Relaxed structures: Pnma Ru4Si3(001) on F-43m ZnS(100)

4 cells of Ru4Si3(001) on 6 of ZnS(100), with [100] along [001]; the film is strained by +3.8% and +0.5% in the plane and −1.9% along its normal. The learned potential PET-MAD placed the film on the substrate, for up to three pairs of terminations. DFT then relaxed up to 6 Å on each side of the interface, with the rest of the substrate held and the rest of the film rigid, and the same atoms of each slab alone.

The strained slab of Pnma Ru4Si3(001) alone (64 Ru and 48 Si atoms), relaxed in r2SCAN+rVV10:
112
Lattice="3.7975 3.7975 0 -11.3925 11.3925 0 0 0 28.8" pbc="T T F"
Si 0.045 1.183 6.824
Ru 1.998 3.137 6.828
Si -2.803 4.031 6.824
Ru -0.85 5.985 6.828
Si -5.651 6.879 6.824
Ru -3.698 8.833 6.828
Si -8.5 9.728 6.824
Ru -6.546 11.681 6.828
Si 1.178 5.164 7.808
Si -1.671 8.012 7.808
Si -4.519 10.86 7.808
Si -7.367 13.708 7.808
Ru -0.764 3.222 7.859
Ru -3.612 6.071 7.859
Ru -6.461 8.918 7.859
Ru -9.309 11.767 7.859
Si 1.449 2.587 9.01
Si -1.4 5.435 9.01
Si -4.248 8.283 9.01
Si -7.096 11.131 9.01
Ru -0.566 0.573 9.082
Ru -3.414 3.421 9.082
Ru -6.262 6.269 9.082
Ru -9.11 9.117 9.082
Si -1.285 2.702 10.14
Si -4.133 5.55 10.14
Si -6.981 8.398 10.14
Si -9.829 11.246 10.14
Ru 0.554 4.541 10.179
Ru -2.294 7.389 10.179
Ru -5.142 10.237 10.178
Ru -7.99 13.085 10.179
Ru 0.73 1.869 11.215
Ru -2.118 4.717 11.215
Ru -4.966 7.565 11.215
Ru -7.814 10.413 11.215
Si 2.455 3.593 11.54
Si -0.393 6.441 11.54
Si -3.241 9.289 11.539
Si -6.089 12.137 11.539
Ru -1.937 2.049 12.353
Ru -4.785 4.897 12.353
Ru -7.633 7.745 12.353
Ru -10.481 10.593 12.353
Ru -0.038 3.948 12.842
Ru -2.886 6.796 12.842
Ru -5.735 9.644 12.842
Ru -8.583 12.492 12.842
Si 0.528 1.667 13.616
Si -2.32 4.515 13.616
Si -5.168 7.363 13.616
Si -8.017 10.211 13.616
Ru 2.594 3.734 14.04
Ru -0.254 6.582 14.04
Ru -3.102 9.431 14.04
Ru -5.95 12.279 14.04
Ru -1.324 2.666 14.998
Ru -4.172 5.514 14.998
Ru -7.02 8.362 14.998
Ru -9.868 11.21 14.998
Si 0.575 4.561 15.059
Si -2.273 7.409 15.059
Si -5.122 10.258 15.059
Si -7.97 13.106 15.059
Si -0.481 0.665 16.241
Si -3.329 3.513 16.241
Si -6.177 6.361 16.241
Si -9.025 9.21 16.241
Ru 1.315 2.45 16.283
Ru -1.533 5.298 16.283
Ru -4.381 8.147 16.283
Ru -7.229 10.995 16.283
Ru 1.215 5.203 17.313
Ru -1.633 8.051 17.313
Ru -4.481 10.899 17.313
Ru -7.329 13.748 17.313
Si -0.791 3.184 17.352
Si -3.64 6.032 17.352
Si -6.488 8.88 17.352
Si -9.336 11.728 17.352
Si 1.932 3.071 18.529
Si -0.916 5.919 18.529
Si -3.764 8.767 18.529
Si -6.612 11.616 18.529
Ru 0.036 1.173 18.637
Ru -2.812 4.021 18.637
Ru -5.66 6.869 18.637
Ru -8.508 9.717 18.637
Ru -0.078 3.908 19.522
Ru -2.926 6.756 19.522
Ru -5.774 9.604 19.522
Ru -8.622 12.452 19.522
Si 1.801 5.784 19.728
Si -1.047 8.632 19.728
Si -3.895 11.48 19.728
Si -6.744 14.328 19.728
Ru 2.466 3.603 20.798
Ru -0.383 6.452 20.798
Ru -3.231 9.3 20.798
Ru -6.079 12.148 20.798
Ru 0.632 1.763 21.227
Ru -2.216 4.611 21.227
Ru -5.064 7.459 21.227
Ru -7.912 10.307 21.227
Si 0.398 4.383 21.887
Si -2.45 7.232 21.887
Si -5.298 10.08 21.887
Si -8.146 12.928 21.887
Ru -1.583 2.399 21.956
Ru -4.431 5.247 21.956
Ru -7.279 8.095 21.956
Ru -10.127 10.944 21.956
